Relaxed crystal structures

BaSr2Hf2O7 (I4/mmm), relaxed in PBE0:
{"group": "I4/mmm", "cell": {"a": 4.137, "c": 21.008}, "sites": [["Ba", "2a", 0, 0, 0], ["Sr", "4e", 0, 0, 0.1871], ["Hf", "4e", 0, 0, 0.3986], ["O", "2b", 0, 0, 0.5], ["O", "4e", 0, 0, 0.301], ["O", "8g", 0, 0.5, 0.1008]]}

SrHfO3 (I4/mcm), relaxed in PBE0:
{"group": "I4/mcm", "cell": {"a": 5.745, "c": 8.291}, "sites": [["Sr", "4b", 0, 0.5, 0.25], ["Hf", "4c", 0, 0, 0], ["O", "4a", 0, 0, 0.25], ["O", "8h", 0.1957, 0.6957, 0]]}

Sr2HfO4 (I4/mmm), relaxed in PBE0:
{"group": "I4/mmm", "cell": {"a": 4.095, "c": 12.716}, "sites": [["Sr", "4e", 0, 0, 0.3523], ["Hf", "2a", 0, 0, 0], ["O", "4c", 0, 0.5, 0], ["O", "4e", 0, 0, 0.1645]]}

SrHfO3 (R-3c), relaxed in PBE0:
{"group": "R-3c", "cell": {"a": 5.797, "c": 14.124}, "sites": [["Sr", "6a", 0, 0, 0.25], ["Hf", "6b", 0, 0, 0], ["O", "18e", 0.5635, 0, 0.25]]}

SrCaHf2O6 (R3), relaxed in PBE0:
{"group": "R3", "cell": {"a": 5.715, "c": 14.204}, "sites": [["Sr", "3a", 0, 0, 0.262], ["Ca", "3a", 0, 0, 0.7777], ["Hf", "3a", 0, 0, 0.0055], ["Hf", "3a", 0, 0, 0.5034], ["O", "9b", 0.5743, 0.0116, 0.2451], ["O", "9b", 0.4126, 0.0051, 0.748]]}

SrCaHf2O6 (R3), relaxed in PBE0:
{"group": "R3", "cell": {"a": 5.599, "c": 15.612}, "sites": [["Sr", "3a", 0, 0, 0.364], ["Ca", "3a", 0, 0, 0.6347], ["Hf", "3a", 0, 0, 0.1492], ["Hf", "3a", 0, 0, 0.8433], ["O", "9b", 0.316, 0.0306, 0.2355], ["O", "9b", 0.6851, 0.9358, 0.7525]]}

SrHfO3 (R-3), relaxed in PBE0:
{"group": "R-3", "cell": {"a": 5.647, "c": 16.09}, "sites": [["Sr", "6c", 0, 0, 0.3658], ["Hf", "6c", 0, 0, 0.1547], ["O", "18f", 0.3177, 0.0554, 0.2398]]}

SrMgHf2O6 (R3), relaxed in PBE0:
{"group": "R3", "cell": {"a": 5.506, "c": 14.685}, "sites": [["Sr", "3a", 0, 0, 0.361], ["Mg", "3a", 0, 0, 0.6285], ["Hf", "3a", 0, 0, 0.1369], ["Hf", "3a", 0, 0, 0.8369], ["O", "9b", 0.313, 0.9946, 0.2254], ["O", "9b", 0.69, 0.921, 0.7355]]}

Sr2ThHfO6 (R3), relaxed in PBE0:
{"group": "R3", "cell": {"a": 6.006, "c": 14.879}, "sites": [["Sr", "3a", 0, 0, 0.277], ["Sr", "3a", 0, 0, 0.7784], ["Hf", "3a", 0, 0, 0.0091], ["Th", "3a", 0, 0, 0.5112], ["O", "9b", 0.6065, 0.0311, 0.2535], ["O", "9b", 0.4103, 0.995, 0.7476]]}

SrCaHf2O6 (Imm2), relaxed in PBE0:
{"group": "Imm2", "cell": {"a": 5.768, "b": 8.049, "c": 5.724}, "sites": [["Sr", "2a", 0, 0, 0], ["Ca", "2b", 0, 0.5, 0.0344], ["Hf", "4d", 0, 0.25, 0.5113], ["O", "2a", 0, 0, 0.426], ["O", "2b", 0, 0.5, 0.6182], ["O", "8e", 0.2416, 0.3031, 0.2508]]}

SrHfO3 (Pm-3m), relaxed in PBE0:
{"group": "Pm-3m", "cell": {"a": 4.12}, "sites": [["Sr", "1a", 0, 0, 0], ["Hf", "1b", 0.5, 0.5, 0.5], ["O", "3c", 0, 0.5, 0.5]]}

SrMgHf2O6 (R3), relaxed in PBE0:
{"group": "R3", "cell": {"a": 5.535, "c": 14.399}, "sites": [["Sr", "3a", 0, 0, 0.262], ["Mg", "3a", 0, 0, 0.7978], ["Hf", "3a", 0, 0, 0.0064], ["Hf", "3a", 0, 0, 0.4984], ["O", "9b", 0.5798, 0.0199, 0.2381], ["O", "9b", 0.3686, 0.0042, 0.7443]]}
